Relaxed structures: Fm-3m Ag(100) on Cmcm InPO4(011)

13 cells of Ag(100) on 2 of InPO4(011), with [05-1] along [01-1]; the film is strained by +2.4% and +0.4% in the plane and −1.9% along its normal. The learned potential PET-MAD placed the film on the substrate, for up to three pairs of terminations. DFT then relaxed up to 6 Å on each side of the interface, with the rest of the substrate held and the rest of the film rigid, and the same atoms of each slab alone.

The interface (Ag78In28O112P28), relaxed in r2SCAN+rVV10:
246
Lattice="0 10.4464 0 -10.6585 0 0 0 0 43.2" pbc="T T F"
O -5.331 4.18 6.788
O -0.002 4.18 6.788
O -9.402 1.244 6.947
O -6.588 1.232 6.943
O -4.073 1.244 6.947
O -1.259 1.232 6.943
O -10.649 9.505 7.008
O -5.32 9.505 7.008
P -10.657 0.572 7.494
P -5.328 0.572 7.494
In -7.989 2.312 8.004
In -2.66 2.312 8.004
P -5.329 4.443 8.231
P 0.001 4.443 8.231
In -10.655 7.877 8.171
In -5.326 7.877 8.171
O -5.334 5.956 8.66
O -0.004 5.956 8.66
O -5.332 0.655 9.026
O -0.003 0.655 9.026
O -9.364 3.84 8.954
O -6.623 3.837 8.956
O -4.034 3.84 8.954
O -1.293 3.837 8.956
O -7.997 6.526 9.621
O -2.668 6.526 9.621
O -9.257 8.657 9.566
O -6.727 8.653 9.567
O -3.928 8.657 9.566
O -1.398 8.653 9.567
O -7.996 1.143 9.729
O -2.667 1.143 9.729
P -7.993 7.945 10.147
P -2.664 7.945 10.147
In -7.992 4.654 10.524
In -2.662 4.654 10.524
In -10.657 9.955 10.705
In -5.328 9.955 10.705
P -7.994 1.433 11.204
P -2.665 1.433 11.204
O -7.997 2.891 11.606
O -2.667 2.891 11.606
O -7.995 8.177 11.634
O -2.665 8.177 11.634
O -9.258 0.749 11.826
O -3.929 0.749 11.826
O -6.73 0.75 11.824
O -1.4 0.75 11.824
O -9.38 5.571 12.071
O -6.608 5.573 12.07
O -4.051 5.571 12.071
O -1.278 5.573 12.07
O -5.332 3.448 12.216
O -0.002 3.448 12.216
O -5.329 8.592 12.286
O 0 8.592 12.286
P -5.329 4.889 12.684
P 0 4.889 12.684
In -5.329 1.637 13.231
In 0 1.637 13.231
In -7.994 6.86 13.231
In -2.665 6.86 13.231
P -5.329 8.831 13.778
P 0 8.831 13.778
O -5.329 5.129 14.176
O 0 5.129 14.176
O -5.329 10.268 14.248
O 0 10.268 14.248
O -9.386 8.14 14.368
O -6.602 8.14 14.368
O -4.056 8.14 14.368
O -1.273 8.14 14.368
O -9.267 2.559 14.673
O -6.721 2.559 14.673
O -3.937 2.559 14.673
O -1.392 2.559 14.673
O -7.994 0.432 14.793
O -2.665 0.432 14.793
O -7.994 5.571 14.865
O -2.665 5.571 14.865
P -7.994 1.868 15.264
P -2.665 1.868 15.264
In -5.329 3.839 15.81
In 0 3.839 15.81
In -7.994 9.063 15.81
In -2.665 9.063 15.81
P -7.994 5.811 16.357
P -2.665 5.811 16.357
O -7.994 2.108 16.756
O -2.665 2.108 16.756
O -7.994 7.247 16.828
O -2.665 7.247 16.828
O -9.267 5.119 16.947
O -6.721 5.119 16.947
O -3.937 5.119 16.947
O -1.392 5.119 16.947
O -9.386 9.985 17.253
O -6.602 9.985 17.253
O -4.056 9.985 17.253
O -1.273 9.985 17.253
O -5.329 2.55 17.444
O 0 2.55 17.444
O -5.329 7.858 17.372
O 0 7.858 17.372
P -5.329 9.294 17.843
P 0 9.294 17.843
In -7.994 0.819 18.39
In -2.665 0.819 18.39
In -5.329 6.042 18.39
In 0 6.042 18.39
P -5.329 2.79 18.937
P 0 2.79 18.937
O -10.648 9.555 19.335
O -5.319 9.554 19.336
O -10.65 4.228 19.412
O -5.327 4.227 19.413
O -9.385 2.091 19.527
O -6.61 2.102 19.525
O -4.057 2.092 19.528
O -1.28 2.104 19.529
O -9.268 7.007 19.757
O -6.71 7 19.765
O -3.941 6.993 19.774
O -1.384 6.988 19.781
O -7.999 4.865 20.038
O -2.672 4.851 20.041
O -7.965 10.011 20.072
O -2.636 10.009 20.07
P -7.992 6.346 20.361
P -2.663 6.329 20.378
In -8.008 2.98 20.965
In -2.687 2.976 20.982
In -10.643 8.312 20.992
In -5.311 8.3 20.987
P -7.94 10.212 21.578
P -2.609 10.205 21.577
O -7.994 6.699 21.839
O -2.676 6.669 21.859
O -8.032 1.209 22.057
O -2.711 1.2 22.059
O -9.193 9.473 22.18
O -3.868 9.462 22.171
O -6.64 9.572 22.16
O -1.315 9.567 22.162
O -6.663 3.903 22.448
O -10.649 6.795 22.432
O -5.397 1.781 22.511
O -9.424 3.873 22.451
O -4.096 3.879 22.49
O -1.334 3.884 22.462
O -5.358 6.813 22.466
O -0.061 1.756 22.552
P -5.398 3.181 23.071
P -0.053 3.176 23.061
In -8.066 5.287 23.302
In -2.748 5.277 23.35
In -5.084 0.032 23.747
In -10.363 0.033 23.816
P -0.039 6.905 23.941
P -5.41 6.917 23.974
O -1.273 6.145 24.498
O -5.45 8.34 24.515
O -0.101 8.339 24.455
O -5.431 3.333 24.578
O -0.057 3.362 24.563
O -6.633 6.138 24.551
O -9.449 6.198 24.561
O -4.154 6.211 24.589
Ag -0.674 1.718 26.24
Ag -8.904 0.261 26.293
Ag -4.705 0.971 26.306
Ag -7.166 2.568 26.334
Ag -9.599 4.22 26.446
Ag -2.302 9.889 26.445
Ag -3.071 3.372 26.489
Ag -5.519 4.964 26.51
Ag -6.471 9.148 26.472
Ag -8.045 6.729 26.562
Ag -3.849 7.512 26.607
Ag -1.486 5.798 26.732
Ag -10.505 8.319 26.716
Ag -6.818 0.652 28.391
Ag -2.701 1.411 28.415
Ag -9.222 2.224 28.37
Ag -5.154 2.967 28.417
Ag -1.01 3.722 28.432
Ag -7.596 4.597 28.397
Ag -5.981 7.054 28.444
Ag -3.557 5.397 28.496
Ag -10.029 6.208 28.506
Ag -1.898 7.903 28.541
Ag -8.411 8.724 28.478
Ag -4.362 9.498 28.459
Ag -0.249 10.37 28.468
Ag -8.843 0.251 30.437
Ag -4.756 1.027 30.422
Ag -0.635 1.836 30.449
Ag -7.2 2.624 30.434
Ag -3.1 3.41 30.445
Ag -9.642 4.212 30.436
Ag -5.583 5.017 30.426
Ag -1.462 5.815 30.419
Ag -8.007 6.642 30.44
Ag -3.942 7.447 30.445
Ag -10.475 8.276 30.421
Ag -6.389 9.078 30.437
Ag -2.3 9.893 30.466
Ag -6.794 0.621 32.416
Ag -2.695 1.425 32.416
Ag -9.254 2.228 32.416
Ag -5.155 3.032 32.416
Ag -1.055 3.835 32.416
Ag -7.614 4.639 32.416
Ag -3.515 5.442 32.416
Ag -10.074 6.246 32.416
Ag -5.975 7.05 32.416
Ag -1.875 7.853 32.416
Ag -8.434 8.657 32.416
Ag -4.335 9.46 32.416
Ag -0.235 10.264 32.416
Ag -8.848 0.218 34.429
Ag -4.749 1.021 34.429
Ag -0.649 1.825 34.429
Ag -7.208 2.629 34.429
Ag -3.109 3.432 34.429
Ag -9.668 4.236 34.429
Ag -5.568 5.039 34.429
Ag -1.469 5.843 34.429
Ag -8.028 6.646 34.429
Ag -3.929 7.45 34.429
Ag -10.488 8.254 34.429
Ag -6.388 9.057 34.429
Ag -2.289 9.861 34.429
Ag -6.799 0.622 36.394
Ag -2.699 1.425 36.394
Ag -9.258 2.229 36.394
Ag -5.159 3.032 36.394
Ag -1.06 3.836 36.394
Ag -7.619 4.639 36.394
Ag -3.519 5.443 36.394
Ag -10.078 6.247 36.394
Ag -5.979 7.05 36.394
Ag -1.879 7.854 36.394
Ag -8.438 8.657 36.394
Ag -4.339 9.461 36.394
Ag -0.24 10.264 36.394

The strained slab of Fm-3m Ag(100) alone (Ag78), relaxed in r2SCAN+rVV10:
78
Lattice="0 10.4464 0 -10.6585 0 0 0 0 23.04" pbc="T T F"
Ag -8.856 0.224 6.606
Ag -4.757 1.028 6.606
Ag -0.657 1.831 6.606
Ag -7.216 2.635 6.606
Ag -3.117 3.438 6.606
Ag -9.676 4.242 6.606
Ag -5.577 5.045 6.606
Ag -1.477 5.849 6.606
Ag -8.036 6.653 6.606
Ag -3.937 7.456 6.606
Ag -10.496 8.26 6.606
Ag -6.396 9.063 6.606
Ag -2.297 9.867 6.606
Ag -6.806 0.625 8.556
Ag -2.707 1.429 8.556
Ag -9.266 2.232 8.556
Ag -5.166 3.036 8.556
Ag -1.067 3.84 8.556
Ag -7.626 4.643 8.556
Ag -3.526 5.447 8.556
Ag -10.085 6.25 8.556
Ag -5.986 7.054 8.556
Ag -1.887 7.857 8.556
Ag -8.446 8.661 8.556
Ag -4.346 9.465 8.556
Ag -0.247 10.268 8.556
Ag -8.855 0.223 10.535
Ag -4.755 1.027 10.535
Ag -0.656 1.83 10.535
Ag -7.215 2.634 10.535
Ag -3.116 3.437 10.535
Ag -9.675 4.241 10.535
Ag -5.575 5.044 10.535
Ag -1.476 5.848 10.535
Ag -8.035 6.652 10.535
Ag -3.936 7.455 10.535
Ag -10.495 8.259 10.535
Ag -6.395 9.062 10.535
Ag -2.296 9.866 10.535
Ag -6.804 0.625 12.522
Ag -2.705 1.428 12.522
Ag -9.264 2.232 12.522
Ag -5.165 3.035 12.522
Ag -1.065 3.839 12.522
Ag -7.624 4.643 12.522
Ag -3.525 5.446 12.522
Ag -10.084 6.25 12.522
Ag -5.984 7.053 12.522
Ag -1.885 7.857 12.522
Ag -8.444 8.66 12.522
Ag -4.345 9.464 12.522
Ag -0.245 10.267 12.522
Ag -8.858 0.222 14.535
Ag -4.758 1.025 14.535
Ag -0.659 1.829 14.535
Ag -7.218 2.632 14.535
Ag -3.119 3.436 14.535
Ag -9.678 4.239 14.535
Ag -5.578 5.043 14.535
Ag -1.479 5.846 14.535
Ag -8.038 6.65 14.535
Ag -3.939 7.454 14.535
Ag -10.498 8.257 14.535
Ag -6.398 9.061 14.535
Ag -2.299 9.864 14.535
Ag -6.809 0.625 16.5
Ag -2.709 1.429 16.5
Ag -9.268 2.232 16.5
Ag -5.169 3.036 16.5
Ag -1.069 3.84 16.5
Ag -7.628 4.643 16.5
Ag -3.529 5.447 16.5
Ag -10.088 6.25 16.5
Ag -5.989 7.054 16.5
Ag -1.889 7.857 16.5
Ag -8.448 8.661 16.5
Ag -4.349 9.464 16.5
Ag -0.249 10.268 16.5
